Relaxed structures from a DFT study of the reaction CHCHC* → CCHC* + H* on Rh(111) precovered with 4.0 C per nm²

They can include metastable forms and reference structures, such as a clean host or a free molecule. Learned potentials proposed many of the starting structures, and made any amorphous part.

A slab (C4Rh64), relaxed in rev-vdW-DF2 with the first 32 atoms held:
68
Lattice="10.7803 0 0 -5.3901 9.336 0 0 0 22.5" pbc="T T F"
Rh 0 1.556 6
Rh 2.695 1.556 6
Rh 5.39 1.556 6
Rh 8.085 1.556 6
Rh -1.347 3.89 6
Rh 1.347 3.89 6
Rh 4.043 3.89 6
Rh 6.738 3.89 6
Rh -2.695 6.224 6
Rh 0 6.224 6
Rh 2.695 6.224 6
Rh 5.39 6.224 6
Rh -4.043 8.558 6
Rh -1.348 8.558 6
Rh 1.348 8.558 6
Rh 4.043 8.558 6
Rh 1.347 0.778 8.2
Rh 4.043 0.778 8.2
Rh 6.738 0.778 8.2
Rh 9.433 0.778 8.2
Rh 0 3.112 8.2
Rh 2.695 3.112 8.2
Rh 5.39 3.112 8.2
Rh 8.085 3.112 8.2
Rh -1.347 5.446 8.2
Rh 1.347 5.446 8.2
Rh 4.043 5.446 8.2
Rh 6.738 5.446 8.2
Rh -2.695 7.78 8.2
Rh 0 7.78 8.2
Rh 2.695 7.78 8.2
Rh 5.39 7.78 8.2
Rh 1.345 7.004 10.345
Rh -0.002 0.004 10.356
Rh 2.694 0.011 10.362
Rh 5.399 -0.001 10.371
Rh 8.082 0 10.388
Rh 1.342 2.341 10.366
Rh 4.047 2.342 10.371
Rh 6.74 2.33 10.361
Rh 9.426 2.332 10.377
Rh 0.002 4.669 10.361
Rh 2.692 4.672 10.366
Rh 5.383 4.655 10.369
Rh 8.083 4.653 10.366
Rh -1.345 7.008 10.36
Rh 4.032 7.006 10.363
Rh 6.73 7 10.356
Rh -1.345 3.954 12.53
Rh -2.719 6.235 12.537
Rh 5.39 6.235 12.547
Rh -4.011 8.532 12.525
Rh -1.408 8.578 12.531
Rh 5.333 1.518 12.607
Rh 6.722 3.98 12.608
Rh -0.094 6.194 12.598
Rh 2.751 6.232 12.593
Rh 4.093 8.514 12.649
Rh 1.306 8.581 12.593
Rh 2.671 1.482 12.651
Rh 0 1.579 12.657
Rh 1.271 3.896 12.65
Rh 4.049 3.943 12.659
Rh 8.082 1.563 12.766
C 6.605 2.416 13.649
C 2.667 3.101 13.634
C 1.324 6.986 13.573
C 9.532 0.701 13.736
